Relaxed structures from a DFT study of Be on W's site at the top of the slip by 1/2[1-11] on (110) in W (Im-3m)

They can include metastable forms and reference structures, such as a clean host or a free molecule. Learned potentials proposed many of the starting structures, and made any amorphous part.

A guest at one site (BeW119), relaxed in r2SCAN with the slip held:
120
Lattice="7.3183 -5.1748 0 1.8296 10.3497 0 0.4574 -1.2937 22.5901" pbc="T T T"
W 5.489 -3.881 1.033
W 1.829 -1.294 1.033
W 4.575 -1.294 1.032
W 7.319 -1.294 1.033
W 0.915 1.293 1.034
W 3.659 1.293 1.033
W 6.403 1.294 1.035
W 2.745 3.882 1.032
W 5.489 3.881 1.034
W 8.233 3.881 1.032
W 1.83 6.468 1.034
W 4.574 6.47 1.036
W 7.319 -5.175 3.28
W 3.659 -2.587 3.28
W 6.402 -2.586 3.28
W 2.746 -0.001 3.28
W 5.489 0 3.28
W 8.235 -0.001 3.281
W 1.829 2.587 3.28
W 4.572 2.588 3.281
W 7.319 2.588 3.28
W 3.659 5.174 3.281
W 6.405 5.174 3.281
W 2.742 7.763 3.281
W 5.485 -3.879 5.522
W 1.831 -1.297 5.521
W 4.574 -1.294 5.537
W 7.316 -1.292 5.521
W 0.915 1.294 5.515
W 3.662 1.292 5.522
W 6.405 1.295 5.521
W 2.745 3.882 5.523
W 5.489 3.881 5.526
W 8.233 3.881 5.523
W 1.829 6.469 5.525
W 4.572 6.468 5.521
W 7.314 -5.176 7.757
W 3.661 -2.587 7.758
W 6.435 -2.609 7.771
W 2.711 0.021 7.772
W 5.489 0 7.758
W 8.233 -0.002 7.761
W 1.833 2.589 7.756
W 4.579 2.583 7.759
W 7.318 2.584 7.763
W 3.661 5.179 7.762
W 6.398 5.178 7.758
W 2.744 7.764 7.761
Be 0.92 1.297 9.851
W 5.524 -3.867 10.004
W 1.819 -1.254 9.99
W 4.574 -1.291 9.965
W 7.327 -1.338 9.992
W 3.624 1.278 10.003
W 6.425 1.275 10.008
W 2.717 3.833 9.986
W 5.487 3.882 9.993
W 8.258 3.928 9.988
W 1.83 6.467 10.011
W 4.551 6.489 10.007
W 6.881 -3.868 12.303
W 2.263 1.279 12.302
W 3.199 -1.288 12.399
W 5.951 -1.3 12.405
W 5.023 1.301 12.421
W 7.768 1.295 12.442
W 1.377 3.921 12.436
W 4.114 3.885 12.416
W 6.863 3.876 12.418
W 3.211 6.47 12.44
W 5.956 6.459 12.422
W 2.28 9.018 12.437
W 5.042 -2.594 14.635
W 7.778 -2.596 14.631
W 1.371 0.008 14.63
W 4.104 0.007 14.636
W 3.193 2.592 14.647
W 7.785 5.171 14.647
W 6.856 -0.001 14.665
W 5.94 2.59 14.66
W 8.689 2.587 14.669
W 2.289 5.174 14.669
W 5.036 5.173 14.659
W 4.122 7.763 14.665
W 6.863 -3.88 16.882
W 3.204 -1.293 16.884
W 5.944 -1.294 16.884
W 2.285 1.292 16.882
W 5.027 1.294 16.89
W 7.773 1.293 16.895
W 1.371 3.879 16.891
W 4.116 3.879 16.892
W 6.862 3.883 16.892
W 3.204 6.469 16.896
W 5.95 6.467 16.891
W 2.289 9.058 16.892
W 5.033 -2.587 19.133
W 7.774 -2.589 19.131
W 1.374 0.002 19.131
W 4.116 0 19.133
W 6.861 -0.001 19.133
W 3.201 2.588 19.133
W 5.945 2.587 19.134
W 8.691 2.589 19.134
W 2.286 5.174 19.134
W 5.033 5.176 19.134
W 7.777 5.175 19.133
W 4.117 7.763 19.134
W 6.861 -3.881 21.379
W 3.202 -1.293 21.38
W 5.946 -1.295 21.379
W 2.287 1.294 21.38
W 5.032 1.293 21.379
W 7.775 1.293 21.38
W 1.371 3.881 21.38
W 4.116 3.881 21.381
W 6.86 3.881 21.381
W 3.203 6.469 21.38
W 5.946 6.468 21.38
W 2.287 9.056 21.38

A guest at one site (BeW119), relaxed in r2SCAN with the slip held:
120
Lattice="7.3183 -5.1748 0 1.8296 10.3497 0 0.4574 -1.2937 22.5901" pbc="T T T"
W 5.488 -3.88 1.037
W 1.831 -1.295 1.037
W 4.574 -1.294 1.035
W 7.32 -1.295 1.036
W 0.914 1.293 1.036
W 3.657 1.295 1.037
W 6.403 1.294 1.035
W 2.744 3.881 1.035
W 5.491 3.88 1.037
W 8.234 3.882 1.036
W 1.828 6.471 1.036
W 4.575 6.469 1.034
W 7.319 -5.175 3.281
W 3.659 -2.587 3.295
W 6.402 -2.586 3.276
W 2.745 -0.002 3.277
W 5.49 0.001 3.278
W 8.232 0 3.281
W 1.828 2.585 3.284
W 4.573 2.588 3.282
W 7.32 2.59 3.284
W 3.658 5.174 3.278
W 6.403 5.177 3.277
W 2.747 7.761 3.276
W 5.513 -3.9 5.548
W 1.806 -1.276 5.549
W 4.573 -1.296 5.512
W 7.315 -1.293 5.517
W 0.914 1.293 5.52
W 3.661 1.29 5.518
W 6.401 1.29 5.518
W 2.747 3.885 5.518
W 5.486 3.885 5.517
W 8.235 3.883 5.519
W 1.832 6.468 5.517
W 4.574 6.47 5.513
Be 7.312 -5.179 7.714
W 3.659 -2.588 7.741
W 6.404 -2.585 7.745
W 2.747 0.001 7.748
W 5.494 0 7.749
W 1.811 2.563 7.739
W 4.574 2.588 7.748
W 7.337 2.614 7.739
W 3.655 5.174 7.75
W 6.402 5.175 7.749
W 2.746 7.761 7.745
W 8.234 0.001 7.751
W 5.513 -3.906 9.924
W 1.807 -1.271 9.927
W 4.563 -1.297 9.998
W 7.32 -1.298 9.986
W 0.898 1.295 9.975
W 3.662 1.292 9.978
W 6.403 1.296 9.984
W 2.745 3.879 9.986
W 5.486 3.883 9.981
W 8.25 3.881 9.976
W 1.826 6.475 9.984
W 4.585 6.471 9.999
W 6.862 -3.874 12.399
W 3.193 -1.3 12.399
W 5.949 -1.284 12.424
W 2.284 1.291 12.407
W 5.03 1.292 12.418
W 7.778 1.294 12.415
W 1.371 3.88 12.417
W 4.119 3.884 12.42
W 6.863 3.881 12.411
W 3.2 6.46 12.423
W 5.956 6.476 12.396
W 2.282 9.05 12.399
W 1.373 -0.002 14.649
W 5.03 -2.587 14.653
W 7.777 -2.589 14.658
W 4.116 0.001 14.658
W 6.862 0.001 14.662
W 3.201 2.586 14.658
W 5.947 2.589 14.659
W 8.691 2.589 14.659
W 2.286 5.174 14.662
W 5.031 5.174 14.659
W 7.775 5.177 14.65
W 4.117 7.762 14.653
W 6.861 -3.882 16.892
W 3.201 -1.294 16.893
W 5.946 -1.294 16.894
W 2.287 1.292 16.894
W 5.031 1.294 16.894
W 7.776 1.294 16.897
W 1.372 3.88 16.896
W 4.118 3.881 16.895
W 6.861 3.882 16.894
W 3.202 6.469 16.896
W 5.946 6.469 16.893
W 2.287 9.056 16.892
W 5.031 -2.588 19.137
W 7.774 -2.587 19.137
W 1.372 0 19.136
W 4.117 0 19.137
W 6.861 0 19.137
W 3.202 2.586 19.136
W 5.945 2.588 19.138
W 8.691 2.588 19.137
W 2.288 5.175 19.137
W 5.032 5.175 19.137
W 7.776 5.175 19.135
W 4.117 7.763 19.136
W 6.861 -3.882 21.384
W 3.201 -1.293 21.383
W 5.945 -1.294 21.385
W 2.287 1.294 21.382
W 5.031 1.293 21.383
W 7.776 1.294 21.383
W 1.372 3.881 21.383
W 4.117 3.881 21.385
W 6.861 3.881 21.384
W 3.202 6.469 21.384
W 5.947 6.468 21.382
W 2.288 9.056 21.384

A guest at one site (BeW119), relaxed in r2SCAN with the slip held:
120
Lattice="7.3183 -5.1748 0 1.8296 10.3497 0 0.4574 -1.2937 22.5901" pbc="T T T"
W 5.488 -3.88 1.034
W 1.832 -1.293 1.033
W 7.315 -1.294 1.033
W 0.915 1.294 1.036
W 3.66 1.292 1.034
W 6.405 1.295 1.034
W 2.742 3.878 1.043
W 5.489 3.881 1.038
W 8.235 3.885 1.043
W 1.83 6.468 1.039
W 4.573 6.467 1.034
W 4.574 -1.293 1.051
W 7.317 -5.175 3.275
W 3.66 -2.584 3.271
W 6.43 -2.606 3.305
W 2.719 0.018 3.305
W 5.489 -0.003 3.271
W 8.231 -0.001 3.278
W 1.83 2.586 3.274
W 4.575 2.584 3.278
W 7.314 2.583 3.279
W 3.663 5.179 3.279
W 6.402 5.179 3.279
W 2.747 7.763 3.278
W 5.486 -3.879 5.51
W 1.831 -1.292 5.51
W 4.574 -1.294 5.508
W 7.316 -1.297 5.511
Be 0.917 1.298 5.507
W 3.66 1.291 5.509
W 6.406 1.295 5.509
W 2.725 3.853 5.507
W 5.489 3.88 5.513
W 8.252 3.909 5.508
W 1.829 6.468 5.51
W 4.572 6.467 5.509
W 7.323 -5.17 7.738
W 3.662 -2.586 7.747
W 6.432 -2.608 7.704
W 2.716 0.02 7.704
W 5.486 -0.001 7.746
W 8.231 -0.001 7.736
W 1.825 2.583 7.737
W 4.575 2.583 7.735
W 7.318 2.583 7.739
W 3.66 5.179 7.738
W 6.402 5.18 7.735
W 2.746 7.763 7.736
W 4.575 -1.293 9.949
W 5.493 -3.886 9.989
W 1.838 -1.29 9.98
W 7.31 -1.296 9.98
W 0.915 1.293 9.98
W 3.656 1.298 9.988
W 6.403 1.295 9.983
W 2.745 3.877 9.968
W 5.487 3.882 9.969
W 8.232 3.885 9.967
W 1.83 6.468 9.978
W 4.574 6.468 9.984
W 6.86 -3.88 12.42
W 3.204 -1.293 12.411
W 5.944 -1.296 12.412
W 2.287 1.294 12.42
W 5.032 1.295 12.421
W 7.778 1.292 12.418
W 1.371 3.882 12.413
W 4.113 3.878 12.407
W 6.865 3.882 12.406
W 3.201 6.471 12.419
W 5.944 6.466 12.424
W 2.289 9.056 12.415
W 5.031 -2.586 14.662
W 7.774 -2.588 14.661
W 1.374 0 14.66
W 4.117 -0.001 14.661
W 6.861 -0.001 14.662
W 3.202 2.588 14.662
W 5.946 2.588 14.658
W 8.689 2.589 14.661
W 2.288 5.173 14.66
W 5.032 5.174 14.659
W 7.776 5.174 14.661
W 4.116 7.763 14.662
W 6.861 -3.882 16.897
W 3.202 -1.294 16.898
W 5.946 -1.293 16.898
W 2.286 1.294 16.898
W 5.032 1.293 16.897
W 7.776 1.294 16.897
W 1.371 3.882 16.899
W 4.117 3.88 16.897
W 6.859 3.882 16.898
W 3.203 6.468 16.898
W 5.946 6.469 16.898
W 2.287 9.056 16.898
W 5.031 -2.588 19.14
W 7.776 -2.587 19.141
W 1.372 0 19.141
W 4.116 0 19.141
W 6.861 0.001 19.143
W 3.202 2.588 19.138
W 5.946 2.587 19.139
W 8.69 2.587 19.139
W 2.288 5.175 19.14
W 5.031 5.175 19.143
W 7.776 5.174 19.14
W 4.116 7.762 19.141
W 6.86 -3.88 21.388
W 3.204 -1.295 21.387
W 5.945 -1.294 21.385
W 2.286 1.294 21.387
W 5.029 1.296 21.387
W 7.776 1.293 21.385
W 1.374 3.879 21.387
W 4.117 3.881 21.386
W 6.863 3.88 21.387
W 3.2 6.47 21.388
W 5.947 6.469 21.386
W 2.287 9.056 21.387

A guest at one site (BeW119), relaxed in r2SCAN with the slip held:
120
Lattice="7.3183 -5.1748 0 1.8296 10.3497 0 0.4574 -1.2937 22.5901" pbc="T T T"
W 4.574 -1.296 1.029
W 7.316 -1.295 1.037
W 0.916 1.293 1.034
W 3.66 1.29 1.036
W 6.4 1.289 1.036
W 2.748 3.886 1.035
W 5.488 3.884 1.036
W 8.233 3.883 1.034
W 1.831 6.469 1.036
W 4.574 6.471 1.029
W 5.515 -3.9 1.065
W 1.803 -1.275 1.066
Be 7.316 -5.181 3.273
W 3.659 -2.587 3.271
W 6.403 -2.591 3.271
W 2.747 -0.002 3.269
W 5.491 0.003 3.271
W 8.234 0.001 3.272
W 1.81 2.557 3.271
W 4.574 2.588 3.272
W 7.339 2.619 3.271
W 3.657 5.172 3.271
W 6.401 5.179 3.27
W 2.745 7.766 3.271
W 5.515 -3.9 5.472
W 1.803 -1.275 5.472
W 4.574 -1.296 5.509
W 7.316 -1.296 5.502
W 0.916 1.293 5.504
W 3.66 1.291 5.502
W 6.401 1.29 5.503
W 2.747 3.885 5.503
W 5.488 3.884 5.503
W 8.232 3.882 5.504
W 1.832 6.47 5.502
W 4.574 6.471 5.51
W 7.319 -5.175 7.734
W 3.66 -2.588 7.718
W 6.401 -2.587 7.741
W 2.745 -0.003 7.74
W 5.489 0 7.736
W 8.233 0 7.735
W 1.829 2.584 7.73
W 4.574 2.587 7.734
W 7.319 2.59 7.73
W 3.658 5.175 7.737
W 6.402 5.179 7.74
W 2.747 7.762 7.742
W 5.487 -3.881 9.976
W 1.832 -1.296 9.976
W 4.574 -1.296 9.983
W 7.321 -1.297 9.976
W 0.913 1.294 9.978
W 3.657 1.297 9.978
W 6.403 1.296 9.979
W 2.743 3.881 9.979
W 5.491 3.878 9.977
W 8.235 3.88 9.977
W 1.827 6.473 9.979
W 4.574 6.469 9.984
W 6.861 -3.879 12.418
W 3.2 -1.292 12.421
W 5.945 -1.292 12.415
W 2.287 1.292 12.42
W 5.032 1.291 12.417
W 7.776 1.291 12.42
W 1.373 3.88 12.417
W 4.116 3.881 12.417
W 6.86 3.882 12.419
W 3.203 6.469 12.42
W 5.947 6.468 12.42
W 2.287 9.058 12.416
W 5.031 -2.588 14.664
W 7.774 -2.586 14.664
W 1.371 0 14.664
W 4.118 0 14.664
W 6.861 0 14.662
W 3.202 2.587 14.663
W 5.945 2.588 14.665
W 8.69 2.587 14.662
W 2.288 5.174 14.663
W 5.032 5.174 14.664
W 7.776 5.174 14.662
W 4.117 7.763 14.663
W 6.861 -3.881 16.902
W 3.2 -1.293 16.901
W 5.946 -1.294 16.904
W 2.287 1.295 16.899
W 5.032 1.293 16.9
W 7.776 1.293 16.9
W 1.372 3.88 16.9
W 4.116 3.882 16.903
W 6.862 3.88 16.901
W 3.201 6.469 16.901
W 5.946 6.468 16.901
W 2.287 9.056 16.901
W 5.031 -2.587 19.142
W 7.778 -2.588 19.144
W 1.371 -0.001 19.144
W 4.114 0.001 19.144
W 6.861 0 19.144
W 3.202 2.587 19.143
W 5.948 2.586 19.144
W 8.691 2.588 19.144
W 2.286 5.177 19.144
W 5.032 5.175 19.142
W 7.774 5.176 19.144
W 4.119 7.761 19.144
W 6.858 -3.881 21.385
W 3.203 -1.296 21.386
W 5.947 -1.293 21.386
W 2.285 1.291 21.393
W 5.031 1.294 21.39
W 7.778 1.297 21.392
W 1.372 3.881 21.39
W 4.116 3.88 21.386
W 6.86 3.883 21.385
W 3.204 6.468 21.385
W 5.946 6.468 21.404
W 2.287 9.056 21.388

A guest at one site (BeW119), relaxed in r2SCAN with the slip held:
120
Lattice="7.3183 -5.1748 0 1.8296 10.3497 0 0.4574 -1.2937 22.5901" pbc="T T T"
W 5.487 -3.879 1.029
W 1.831 -1.292 1.028
W 4.574 -1.294 1.028
W 7.316 -1.297 1.029
Be 0.918 1.301 1.025
W 3.66 1.29 1.027
W 6.406 1.296 1.028
W 2.723 3.85 1.028
W 5.488 3.88 1.028
W 8.254 3.911 1.028
W 1.829 6.468 1.029
W 4.572 6.466 1.029
W 6.429 -2.606 3.235
W 2.718 0.018 3.235
W 7.317 -5.174 3.266
W 3.659 -2.585 3.271
W 5.489 -0.002 3.271
W 8.231 -0.001 3.263
W 1.831 2.586 3.265
W 4.575 2.584 3.263
W 7.315 2.583 3.264
W 3.663 5.179 3.264
W 6.403 5.178 3.263
W 2.747 7.764 3.263
W 5.487 -3.879 5.504
W 1.831 -1.293 5.505
W 4.574 -1.294 5.487
W 7.316 -1.294 5.505
W 0.914 1.294 5.502
W 3.661 1.291 5.504
W 6.404 1.295 5.504
W 2.743 3.878 5.496
W 5.489 3.881 5.5
W 8.235 3.884 5.496
W 1.83 6.468 5.5
W 4.574 6.467 5.503
W 7.319 -5.173 7.737
W 3.659 -2.586 7.739
W 6.401 -2.586 7.737
W 2.747 -0.001 7.735
W 5.489 -0.001 7.739
W 8.235 -0.003 7.736
W 1.83 2.587 7.737
W 4.572 2.589 7.736
W 7.319 2.588 7.738
W 3.659 5.175 7.738
W 6.406 5.173 7.736
W 2.742 7.764 7.735
W 5.488 -3.881 9.982
W 1.828 -1.295 9.982
W 4.574 -1.293 9.983
W 7.319 -1.293 9.984
W 0.914 1.292 9.98
W 3.659 1.294 9.981
W 6.404 1.295 9.976
W 2.747 3.879 9.986
W 5.49 3.882 9.985
W 8.232 3.881 9.986
W 1.829 6.468 9.982
W 4.573 6.469 9.977
W 6.862 -3.879 12.422
W 3.203 -1.294 12.421
W 5.946 -1.294 12.423
W 2.287 1.295 12.421
W 5.033 1.294 12.42
W 7.776 1.291 12.42
W 1.371 3.883 12.424
W 4.116 3.882 12.423
W 6.86 3.881 12.426
W 3.202 6.469 12.421
W 5.946 6.466 12.42
W 2.286 9.057 12.424
W 5.031 -2.588 14.668
W 7.776 -2.588 14.668
W 1.372 0 14.668
W 4.116 0.001 14.667
W 6.86 0.001 14.67
W 3.202 2.588 14.666
W 5.946 2.587 14.666
W 8.69 2.587 14.667
W 2.287 5.176 14.666
W 5.031 5.175 14.671
W 7.776 5.174 14.667
W 4.117 7.762 14.666
W 6.859 -3.88 16.906
W 3.203 -1.295 16.906
W 5.946 -1.294 16.903
W 2.287 1.293 16.905
W 5.029 1.295 16.906
W 7.776 1.294 16.904
W 1.373 3.879 16.905
W 4.117 3.881 16.904
W 6.863 3.88 16.906
W 3.2 6.47 16.906
W 5.946 6.469 16.903
W 2.287 9.057 16.905
W 7.774 -2.587 19.141
W 1.372 0 19.145
W 4.118 -0.002 19.141
W 6.862 0.002 19.143
W 5.946 2.587 19.147
W 2.287 5.175 19.147
W 5.03 5.173 19.144
W 7.775 5.177 19.142
W 4.119 7.762 19.142
W 5.031 -2.587 19.16
W 3.199 2.584 19.15
W 8.693 2.591 19.151
W 6.889 -3.901 21.416
W 3.175 -1.275 21.416
W 5.946 -1.296 21.379
W 2.288 1.294 21.384
W 5.033 1.29 21.387
W 7.771 1.289 21.386
W 1.37 3.881 21.388
W 4.12 3.886 21.387
W 6.86 3.885 21.388
W 3.205 6.469 21.388
W 5.947 6.471 21.38
W 2.285 9.055 21.385
